Relaxed point defects in Sc5Ni4Si6 (Immm)

Each is one defect in a periodic cell, named by the atoms that it adds and removes. Nearby atoms may have rearranged, and its site needn't be the most stable one. Unless it was free, the lattice is the bulk crystal's, which may come from another functional.

One interstitial S atom (Ni20SSc25Si30), relaxed in r2SCAN with the lattice free:
76
Lattice="0 -8.95 -0.0001 -9.8268 -13.4249 -6.5809 19.6536 26.8499 0.0002" pbc="T T T"
Si -5.875 -8.953 -5.408
Si -1.928 -8.953 -5.412
Si 1.93 -0.003 -5.412
Si 5.877 -0.003 -5.408
Si 9.828 8.947 -5.413
Si 7.849 3.275 -4.569
Si 7.849 5.669 -4.569
Si 11.806 12.225 -4.569
Si 11.806 14.619 -4.568
Si -3.965 -12.207 -4.527
Si -3.965 -5.698 -4.527
Si 3.966 -3.257 -4.527
Si 3.966 3.251 -4.527
Ni 9.828 6.828 -4.454
Ni 9.828 11.067 -4.454
Ni -5.905 -15.829 -4.33
Ni -5.905 -11.026 -4.33
Ni -1.969 -11.033 -4.322
Ni -1.969 -6.872 -4.322
Si 0.001 -5.75 -4.311
Si 0.001 -3.206 -4.311
Ni 1.97 -2.084 -4.322
Ni 1.97 2.078 -4.322
Ni 5.907 2.07 -4.33
Ni 5.907 6.874 -4.33
Sc -3.905 -8.953 -3.645
Sc 0.001 -0.003 -3.611
Sc 3.907 -0.003 -3.645
Sc 7.825 8.947 -3.646
Sc 11.83 8.947 -3.646
Sc -2.002 -4.478 -2.965
Sc 2.004 -4.478 -2.965
Sc 5.922 4.472 -2.966
Sc 9.828 13.422 -3
Sc 13.733 13.422 -2.966
Ni 3.922 -2.405 -2.281
Ni 3.922 2.399 -2.281
Ni 7.858 2.391 -2.289
Ni 7.858 6.553 -2.289
Si 9.828 7.675 -2.3
Si 9.828 10.219 -2.3
Ni 11.797 11.341 -2.289
Ni 11.797 15.503 -2.289
Ni 15.733 15.495 -2.281
Ni 15.733 20.299 -2.281
Ni 0.001 -6.597 -2.158
Ni 0.001 -2.358 -2.158
Si 5.862 1.218 -2.084
Si 5.862 7.726 -2.084
Si 13.793 10.168 -2.084
Si 13.793 16.676 -2.084
Si -1.978 -10.15 -2.043
Si -1.978 -7.756 -2.043
Si 1.979 -1.2 -2.043
Si 1.979 1.194 -2.043
Si 0.001 -4.478 -1.199
Si 3.951 4.472 -1.203
Si 7.898 4.472 -1.199
Si 11.757 13.422 -1.199
Si 15.704 13.422 -1.203
Sc 1.983 -6.026 -0.015
Sc 1.983 -2.93 -0.015
Sc 0.001 -0.003 -0.015
Sc 3.934 -0.003 -0.015
Sc 5.908 2.924 -0.015
Sc 5.908 6.02 -0.015
Sc 9.828 6.144 -0.015
Sc 7.388 8.947 -0.015
S 9.828 8.947 -0.015
Sc 12.268 8.947 -0.015
Sc 9.828 11.75 -0.015
Sc 13.747 11.874 -0.015
Sc 13.747 14.97 -0.015
Sc 15.721 17.897 -0.015
Sc 17.672 20.824 -0.015
Sc 17.672 23.92 -0.015
